Relaxed structures from a DFT study of the Ge vacancy at the 90° Shockley partial in Ge (Fd-3m)

They can include metastable forms and reference structures, such as a clean host or a free molecule. Learned potentials proposed many of the starting structures, and made any amorphous part.

The defect in the dipole's cell (Ge575, charge -2), relaxed in r2SCAN:
575
Lattice="19.6782 -19.7375 0.0104 21.9969 19.7375 -0.0297 0 0 16.0607" pbc="T T T"
Ge 22.774 -16.018 0.008
Ge 22.69 -13.559 0.006
Ge 18.025 -12.758 0.003
Ge 24.97 -12.688 0.007
Ge 11.002 -10.328 0.005
Ge 18.013 -10.287 0.004
Ge 24.954 -10.244 0.006
Ge 20.338 -9.458 0.006
Ge 20.383 -6.993 0.009
Ge 27.291 -6.976 0.004
Ge 15.734 -6.168 0.001
Ge 22.711 -6.162 0.007
Ge 29.596 -6.164 0.028
Ge 8.613 -6.148 0.003
Ge 15.843 -3.696 0.003
Ge 22.832 -3.7 0.01
Ge 29.676 -3.715 0.04
Ge 3.822 -2.877 0.014
Ge 18.219 -2.883 0.006
Ge 25.167 -2.869 0.005
Ge 18.54 -0.43 0.013
Ge 1.111 0.412 0.019
Ge 20.88 0.413 -0.004
Ge 7.669 2.919 -0.007
Ge 21.161 2.867 0.005
Ge 14.358 3.018 0.019
Ge 23.508 3.697 0.003
Ge 16.663 3.762 0.007
Ge 30.644 6.018 -0.012
Ge 16.721 6.199 0.009
Ge 23.613 6.16 0
Ge 19.028 7.003 0.001
Ge 25.955 6.971 0
Ge 25.982 9.44 -0.005
Ge 12.157 9.464 -0.01
Ge 19.046 9.45 0.002
Ge 14.457 10.259 0.026
Ge 21.349 10.28 -0.008
Ge 28.316 10.257 0.002
Ge 21.31 12.738 -0.012
Ge 28.289 12.736 -0.011
Ge 16.712 13.512 -0.017
Ge 23.616 13.564 -0.016
Ge 23.515 16.024 -0.021
Ge 31.955 -2.85 0.143
Ge 3.481 -0.414 0.075
Ge 7.948 0.45 0.069
Ge 14.427 12.691 0.057
Ge 13.931 0.639 0.278
Ge 32.562 -0.428 0.505
Ge 11.608 0.647 1.306
Ge 34.744 -0.628 1.778
Ge 11.041 3 1.841
Ge 12.2 -6.091 1.938
Ge 12.239 -3.583 1.873
Ge 39.293 0.399 1.933
Ge 8.714 7.074 1.939
Ge 17.011 -16.87 1.997
Ge 19.311 -16.028 2.01
Ge 19.218 -13.568 2.008
Ge 26.122 -13.523 1.998
Ge 14.486 -12.815 2.006
Ge 21.523 -12.738 2.01
Ge 14.497 -10.315 2.002
Ge 21.501 -10.278 2.01
Ge 28.381 -10.24 1.986
Ge 9.837 -9.452 2.013
Ge 16.836 -9.473 2.015
Ge 30.694 -9.482 2.008
Ge 23.805 -9.438 2.014
Ge 30.695 -7.062 2.016
Ge 16.881 -6.991 2.02
Ge 23.845 -6.985 2.016
Ge 9.845 -6.938 2.005
Ge 19.228 -6.174 2.018
Ge 26.155 -6.161 2.01
Ge 5.03 -3.687 2.027
Ge 19.344 -3.705 2.024
Ge 26.264 -3.708 2.017
Ge 35.227 -3.009 2.016
Ge 21.697 -2.876 2.015
Ge 28.575 -2.897 2.046
Ge 7.354 -2.827 2.038
Ge 14.687 -2.821 1.988
Ge 21.989 -0.421 2.002
Ge 28.86 -0.436 2
Ge 17.506 0.419 2.044
Ge 24.362 0.406 1.958
Ge 4.257 2.888 2.008
Ge 17.723 2.877 2.018
Ge 24.661 2.861 2.005
Ge 34.134 3.495 1.974
Ge 27.049 3.645 1.999
Ge 20.046 3.699 2.015
Ge 6.502 3.771 1.978
Ge 13.271 3.898 1.999
Ge 34.144 6.02 1.978
Ge 27.128 6.124 1.999
Ge 20.148 6.157 2.009
Ge 13.296 6.304 2.013
Ge 29.497 6.895 2.011
Ge 15.608 7.034 2.017
Ge 22.468 6.991 2.006
Ge 29.507 9.407 2.001
Ge 15.609 9.462 2.027
Ge 22.499 9.454 2.002
Ge 17.903 10.279 2.008
Ge 24.821 10.279 1.998
Ge 17.859 12.723 2.002
Ge 24.793 12.747 1.995
Ge 20.144 13.559 1.994
Ge 27.114 13.581 1.995
Ge 20.036 16.011 1.979
Ge 22.317 16.849 1.98
Ge 21.967 19.308 1.97
Ge 32.975 -6.243 2.095
Ge 32.95 -3.811 2.138
Ge 15.188 -0.388 2.088
Ge 4.661 0.436 2.079
Ge 31.679 2.714 2.073
Ge 7.077 -0.356 2.192
Ge 31.194 0.275 2.41
Ge 11.746 -0.359 3.611
Ge 35.779 0.347 3.823
Ge 11.134 -2.768 3.908
Ge 38.177 -0.438 3.935
Ge 9.883 3.857 3.862
Ge 9.87 6.281 3.923
Ge 20.495 -16.853 4.018
Ge 22.777 -16.013 4.024
Ge 15.718 -13.593 4.009
Ge 22.682 -13.561 4.019
Ge 18.038 -12.757 4.016
Ge 24.971 -12.727 4.015
Ge 11.004 -10.315 4.018
Ge 18.021 -10.288 4.017
Ge 24.94 -10.282 4.017
Ge 20.343 -9.462 4.019
Ge 27.233 -9.459 4.002
Ge 13.333 -9.438 4.001
Ge 20.386 -6.999 4.021
Ge 27.244 -7.031 4.017
Ge 13.355 -6.931 3.982
Ge 29.553 -6.292 4.02
Ge 22.707 -6.165 4.022
Ge 8.684 -6.06 4.023
Ge 15.719 -6.136 4.026
Ge 29.583 -3.886 4.037
Ge 36.333 -3.78 4.038
Ge 15.8 -3.653 4.036
Ge 22.822 -3.707 4.022
Ge 8.67 -3.536 4.019
Ge 3.793 -2.884 4.02
Ge 18.199 -2.867 4.034
Ge 25.145 -2.881 4.019
Ge 3.453 -0.422 4.019
Ge 25.378 -0.423 4.006
Ge 1.117 0.42 3.985
Ge 20.894 0.411 4.047
Ge 27.695 0.377 3.969
Ge 28.17 2.812 4.041
Ge 35.472 2.816 3.958
Ge 14.294 2.908 3.984
Ge 21.17 2.868 4.022
Ge 7.617 3.018 4.012
Ge 16.608 3.707 4.021
Ge 23.517 3.696 4.012
Ge 37.793 3.675 3.974
Ge 16.698 6.162 4.022
Ge 23.623 6.164 4.009
Ge 32.993 6.912 3.995
Ge 19.01 6.978 4.014
Ge 25.968 6.98 4.002
Ge 12.159 7.076 4.018
Ge 19.036 9.43 4.009
Ge 12.154 9.496 4.026
Ge 26.001 9.46 4.001
Ge 14.466 10.255 4.04
Ge 21.338 10.27 4.008
Ge 28.342 10.29 3.999
Ge 21.302 12.728 4.001
Ge 28.337 12.789 3.996
Ge 16.721 13.518 4.026
Ge 23.604 13.556 3.997
Ge 23.495 16.014 3.988
Ge 18.896 16.846 3.994
Ge 18.518 -0.414 4.094
Ge 14.043 0.444 4.067
Ge 30.614 3.563 4.112
Ge 30.639 6.068 4.065
Ge 14.445 12.679 4.067
Ge 31.813 -2.989 4.186
Ge 8.045 0.628 4.296
Ge 31.236 -0.643 4.74
Ge 10.357 0.64 5.34
Ge 28.936 -0.632 5.8
Ge 34.9 -0.451 5.941
Ge 39.359 0.41 5.932
Ge 10.918 2.983 5.87
Ge 17.005 -16.866 6.02
Ge 19.308 -16.032 6.028
Ge 19.217 -13.57 6.029
Ge 26.118 -13.509 6.039
Ge 14.547 -12.75 6.019
Ge 21.522 -12.743 6.03
Ge 14.526 -10.27 6.008
Ge 21.494 -10.285 6.031
Ge 28.386 -10.253 6.005
Ge 16.86 -9.451 6.023
Ge 23.797 -9.456 6.025
Ge 30.686 -9.453 6.042
Ge 9.838 -9.449 6.028
Ge 16.898 -6.981 6.023
Ge 23.827 -7.007 6.031
Ge 9.845 -6.942 6.028
Ge 19.242 -6.168 6.028
Ge 26.132 -6.199 6.026
Ge 12.196 -6.095 6.006
Ge 26.2 -3.763 6.035
Ge 5.009 -3.707 6.019
Ge 19.36 -3.706 6.031
Ge 12.227 -3.591 5.984
Ge 28.501 -3.013 6.024
Ge 21.71 -2.874 6.033
Ge 35.174 -2.923 6.022
Ge 7.314 -2.823 6.014
Ge 24.352 0.421 6.04
Ge 4.259 2.899 6.022
Ge 17.708 2.87 6.032
Ge 24.645 2.876 6.029
Ge 13.23 3.743 6
Ge 20.04 3.692 6.025
Ge 27.016 3.684 6.025
Ge 34.309 3.656 6.008
Ge 6.511 3.793 6.04
Ge 34.223 6.133 6.002
Ge 13.265 6.191 6.01
Ge 20.144 6.154 6.021
Ge 27.112 6.155 6.021
Ge 15.573 6.99 6.029
Ge 22.468 6.982 6.016
Ge 29.465 6.966 6.035
Ge 8.728 7.05 5.959
Ge 15.593 9.431 6.043
Ge 22.497 9.446 6.013
Ge 29.495 9.453 6.019
Ge 17.898 10.24 6.02
Ge 24.819 10.268 6.009
Ge 17.872 12.681 6.013
Ge 24.785 12.736 6.003
Ge 20.149 13.554 6.009
Ge 27.104 13.565 6
Ge 20.058 16.012 6.001
Ge 22.338 16.851 6.001
Ge 22.038 19.319 5.976
Ge 30.685 -7.031 6.053
Ge 32.985 -6.261 6.09
Ge 32.955 -3.839 6.147
Ge 14.643 -2.818 6.07
Ge 6.792 -0.384 6.122
Ge 22.013 -0.422 6.05
Ge 4.482 0.43 6.057
Ge 17.339 0.424 6.105
Ge 31.985 2.795 6.113
Ge 14.908 -0.35 6.207
Ge 32.624 0.385 6.438
Ge 10.225 -0.391 7.619
Ge 10.853 -2.804 7.914
Ge 27.997 0.349 7.915
Ge 36.043 0.379 7.913
Ge 9.885 3.844 7.913
Ge 20.493 -16.856 8.04
Ge 22.776 -16.018 8.04
Ge 15.728 -13.571 8.036
Ge 22.69 -13.559 8.039
Ge 18.046 -12.741 8.039
Ge 24.97 -12.69 8.039
Ge 11.008 -10.302 8.039
Ge 18.023 -10.272 8.038
Ge 24.951 -10.246 8.037
Ge 13.345 -9.459 8.019
Ge 20.346 -9.45 8.039
Ge 27.253 -9.424 8.014
Ge 13.383 -6.97 7.998
Ge 20.387 -6.986 8.043
Ge 27.283 -6.982 8.034
Ge 15.739 -6.162 8.033
Ge 22.713 -6.158 8.042
Ge 8.612 -6.146 8.033
Ge 36.331 -3.803 7.998
Ge 8.528 -3.668 8.024
Ge 15.847 -3.691 8.037
Ge 22.83 -3.696 8.048
Ge 3.825 -2.876 8.046
Ge 18.224 -2.881 8.04
Ge 25.165 -2.869 8.045
Ge 25.565 -0.424 7.992
Ge 38.343 -0.436 7.97
Ge 20.889 0.413 8.042
Ge 28.218 2.821 7.993
Ge 35.51 2.816 8.027
Ge 7.667 2.92 8.024
Ge 21.159 2.868 8.037
Ge 14.357 3.018 8.049
Ge 30.629 3.594 8.048
Ge 23.504 3.698 8.036
Ge 37.814 3.698 8.017
Ge 16.661 3.762 8.037
Ge 30.645 6.094 8.025
Ge 16.72 6.199 8.038
Ge 23.61 6.161 8.03
Ge 9.863 6.267 7.968
Ge 32.998 6.93 8.011
Ge 12.161 7.044 8.013
Ge 19.028 7 8.031
Ge 25.95 6.976 8.028
Ge 19.048 9.446 8.031
Ge 25.98 9.446 8.023
Ge 12.159 9.468 8.024
Ge 21.35 10.28 8.022
Ge 28.312 10.269 8.026
Ge 21.313 12.738 8.018
Ge 28.286 12.744 8.016
Ge 16.727 13.501 8.009
Ge 23.617 13.565 8.015
Ge 23.518 16.026 8.013
Ge 18.898 16.833 8.005
Ge 29.59 -6.176 8.059
Ge 29.633 -3.728 8.071
Ge 3.485 -0.412 8.111
Ge 18.547 -0.428 8.052
Ge 1.116 0.414 8.061
Ge 7.942 0.45 8.097
Ge 14.462 10.256 8.054
Ge 14.438 12.688 8.087
Ge 31.948 -2.977 8.203
Ge 13.929 0.638 8.308
Ge 32.521 -0.629 8.715
Ge 11.605 0.646 9.335
Ge 34.82 -0.642 9.745
Ge 12.239 -3.581 9.904
Ge 11.04 3 9.872
Ge 17.027 -16.866 10.048
Ge 19.323 -16.023 10.049
Ge 19.224 -13.564 10.046
Ge 26.123 -13.521 10.031
Ge 14.495 -12.803 10.042
Ge 21.529 -12.733 10.045
Ge 14.501 -10.306 10.037
Ge 21.506 -10.273 10.044
Ge 28.382 -10.237 10.019
Ge 16.84 -9.467 10.048
Ge 30.693 -9.475 10.041
Ge 9.838 -9.443 10.049
Ge 23.811 -9.432 10.047
Ge 23.853 -6.978 10.05
Ge 9.845 -6.932 10.037
Ge 26.165 -6.151 10.045
Ge 12.2 -6.088 9.971
Ge 35.234 -3.035 10.023
Ge 14.686 -2.819 10.02
Ge 22.017 -0.419 10.047
Ge 24.405 0.405 10.014
Ge 39.329 0.405 10.025
Ge 4.258 2.889 10.042
Ge 17.722 2.879 10.05
Ge 24.667 2.863 10.029
Ge 34.155 3.52 10.027
Ge 27.053 3.648 10.024
Ge 20.046 3.701 10.047
Ge 6.503 3.772 10.01
Ge 13.27 3.897 10.03
Ge 34.154 6.04 10.016
Ge 27.126 6.13 10.022
Ge 20.147 6.158 10.04
Ge 13.297 6.303 10.044
Ge 29.484 6.935 10.046
Ge 15.608 7.033 10.047
Ge 22.467 6.992 10.037
Ge 8.715 7.077 9.971
Ge 29.5 9.434 10.029
Ge 22.499 9.454 10.033
Ge 17.906 10.273 10.036
Ge 24.821 10.28 10.03
Ge 17.865 12.715 10.033
Ge 24.793 12.747 10.026
Ge 20.149 13.555 10.027
Ge 27.114 13.581 10.028
Ge 20.043 16.006 10.02
Ge 22.323 16.847 10.019
Ge 21.991 19.308 10.032
Ge 30.695 -7.051 10.056
Ge 16.884 -6.986 10.054
Ge 32.986 -6.269 10.132
Ge 19.232 -6.17 10.053
Ge 5.031 -3.688 10.06
Ge 19.349 -3.701 10.06
Ge 26.277 -3.696 10.053
Ge 21.703 -2.872 10.055
Ge 28.594 -2.884 10.097
Ge 7.354 -2.828 10.07
Ge 15.186 -0.387 10.119
Ge 28.913 -0.428 10.054
Ge 4.663 0.436 10.115
Ge 17.503 0.42 10.076
Ge 31.692 2.785 10.125
Ge 15.611 9.46 10.058
Ge 32.965 -3.846 10.225
Ge 7.079 -0.356 10.224
Ge 31.228 0.363 10.514
Ge 11.744 -0.359 11.64
Ge 11.133 -2.768 11.939
Ge 35.654 0.289 11.916
Ge 9.884 3.856 11.893
Ge 15.704 -13.612 12.046
Ge 24.979 -12.714 12.048
Ge 24.955 -10.265 12.049
Ge 13.329 -9.441 12.035
Ge 27.25 -9.432 12.034
Ge 13.354 -6.934 12.014
Ge 38.112 -0.45 11.978
Ge 1.134 0.422 12.036
Ge 35.447 2.772 12.014
Ge 14.294 2.908 12.014
Ge 7.618 3.017 12.044
Ge 23.522 3.696 12.04
Ge 37.77 3.653 12.009
Ge 23.624 6.164 12.038
Ge 9.87 6.28 11.954
Ge 32.983 6.906 12.033
Ge 19.009 6.98 12.046
Ge 25.97 6.978 12.033
Ge 12.158 7.075 12.048
Ge 19.035 9.432 12.043
Ge 26.001 9.458 12.031
Ge 21.339 10.268 12.041
Ge 28.341 10.292 12.037
Ge 21.302 12.726 12.035
Ge 28.336 12.789 12.03
Ge 16.72 13.512 12.049
Ge 23.605 13.553 12.031
Ge 23.497 16.01 12.025
Ge 18.888 16.843 12.027
Ge 20.502 -16.851 12.056
Ge 22.783 -16.007 12.059
Ge 22.69 -13.553 12.052
Ge 18.027 -12.765 12.051
Ge 11.004 -10.32 12.051
Ge 18.017 -10.295 12.05
Ge 20.342 -9.463 12.052
Ge 20.39 -6.998 12.054
Ge 27.278 -6.994 12.05
Ge 22.714 -6.159 12.056
Ge 29.588 -6.225 12.06
Ge 8.683 -6.06 12.057
Ge 15.717 -6.137 12.058
Ge 29.666 -3.796 12.087
Ge 36.325 -3.79 12.067
Ge 15.799 -3.654 12.068
Ge 22.838 -3.7 12.057
Ge 8.67 -3.537 12.051
Ge 3.795 -2.887 12.056
Ge 18.196 -2.867 12.066
Ge 25.168 -2.869 12.06
Ge 3.464 -0.423 12.061
Ge 18.518 -0.413 12.123
Ge 25.468 -0.419 12.059
Ge 14.039 0.444 12.097
Ge 20.895 0.413 12.077
Ge 27.821 0.385 12.065
Ge 28.189 2.84 12.058
Ge 21.173 2.869 12.05
Ge 16.608 3.709 12.052
Ge 30.625 6.093 12.077
Ge 16.698 6.163 12.053
Ge 12.153 9.494 12.056
Ge 14.466 10.246 12.073
Ge 14.446 12.666 12.11
Ge 31.89 -2.835 12.228
Ge 30.603 3.607 12.178
Ge 8.048 0.628 12.328
Ge 31.751 -0.31 12.946
Ge 10.358 0.639 13.372
Ge 29.19 -0.539 13.902
Ge 34.466 -0.547 13.93
Ge 10.92 2.982 13.901
Ge 14.492 -12.807 14.048
Ge 14.503 -10.311 14.038
Ge 28.385 -10.254 14.035
Ge 12.193 -6.098 14.037
Ge 12.225 -3.593 14.014
Ge 35.156 -2.934 14.041
Ge 7.315 -2.824 14.046
Ge 39.319 0.396 13.96
Ge 31.832 2.407 14.038
Ge 34.155 3.501 14.023
Ge 13.231 3.743 14.031
Ge 34.163 6.023 14.028
Ge 13.265 6.189 14.04
Ge 22.47 6.981 14.048
Ge 8.727 7.05 13.988
Ge 22.498 9.445 14.045
Ge 24.821 10.264 14.042
Ge 17.864 12.687 14.048
Ge 24.787 12.732 14.036
Ge 20.143 13.552 14.041
Ge 27.106 13.56 14.036
Ge 20.047 16.009 14.034
Ge 22.328 16.849 14.031
Ge 22.014 19.315 14.004
Ge 16.993 -16.878 14.05
Ge 19.298 -16.036 14.059
Ge 19.214 -13.574 14.059
Ge 26.119 -13.509 14.069
Ge 21.521 -12.741 14.06
Ge 21.5 -10.28 14.061
Ge 9.835 -9.456 14.06
Ge 16.841 -9.474 14.053
Ge 30.681 -9.455 14.07
Ge 23.807 -9.441 14.056
Ge 16.889 -6.997 14.052
Ge 23.85 -6.988 14.061
Ge 30.681 -7.035 14.085
Ge 9.844 -6.948 14.059
Ge 32.972 -6.265 14.121
Ge 19.235 -6.177 14.058
Ge 26.161 -6.161 14.058
Ge 5.012 -3.711 14.053
Ge 19.357 -3.712 14.059
Ge 26.265 -3.715 14.066
Ge 21.709 -2.875 14.061
Ge 28.578 -2.919 14.068
Ge 14.64 -2.819 14.1
Ge 22.02 -0.423 14.072
Ge 4.493 0.431 14.093
Ge 17.333 0.425 14.132
Ge 24.363 0.418 14.059
Ge 4.263 2.899 14.055
Ge 17.709 2.871 14.062
Ge 24.65 2.874 14.057
Ge 20.042 3.694 14.054
Ge 27.02 3.679 14.053
Ge 6.513 3.793 14.071
Ge 27.113 6.149 14.051
Ge 20.145 6.156 14.053
Ge 15.573 6.989 14.062
Ge 29.469 6.952 14.074
Ge 15.592 9.43 14.078
Ge 29.494 9.441 14.054
Ge 17.894 10.245 14.052
Ge 32.932 -3.852 14.18
Ge 6.799 -0.385 14.156
Ge 14.903 -0.35 14.236
Ge 10.229 -0.391 15.651
Ge 10.854 -2.805 15.945
Ge 35.837 0.307 15.869
Ge 27.983 0.352 15.927
Ge 9.886 3.843 15.943
Ge 13.336 -9.474 16.047
Ge 27.255 -9.419 16.043
Ge 13.378 -6.981 16.026
Ge 36.304 -3.793 16.036
Ge 25.556 -0.427 16.015
Ge 38.215 -0.445 15.951
Ge 28.204 2.815 16.036
Ge 35.445 2.763 16.017
Ge 30.63 3.49 16.004
Ge 37.762 3.66 16.034
Ge 9.863 6.266 15.998
Ge 32.978 6.895 16.031
Ge 12.161 7.042 16.042
Ge 18.875 16.838 16.028
Ge 20.491 -16.858 16.066
Ge 15.702 -13.604 16.057
Ge 8.529 -3.67 16.054
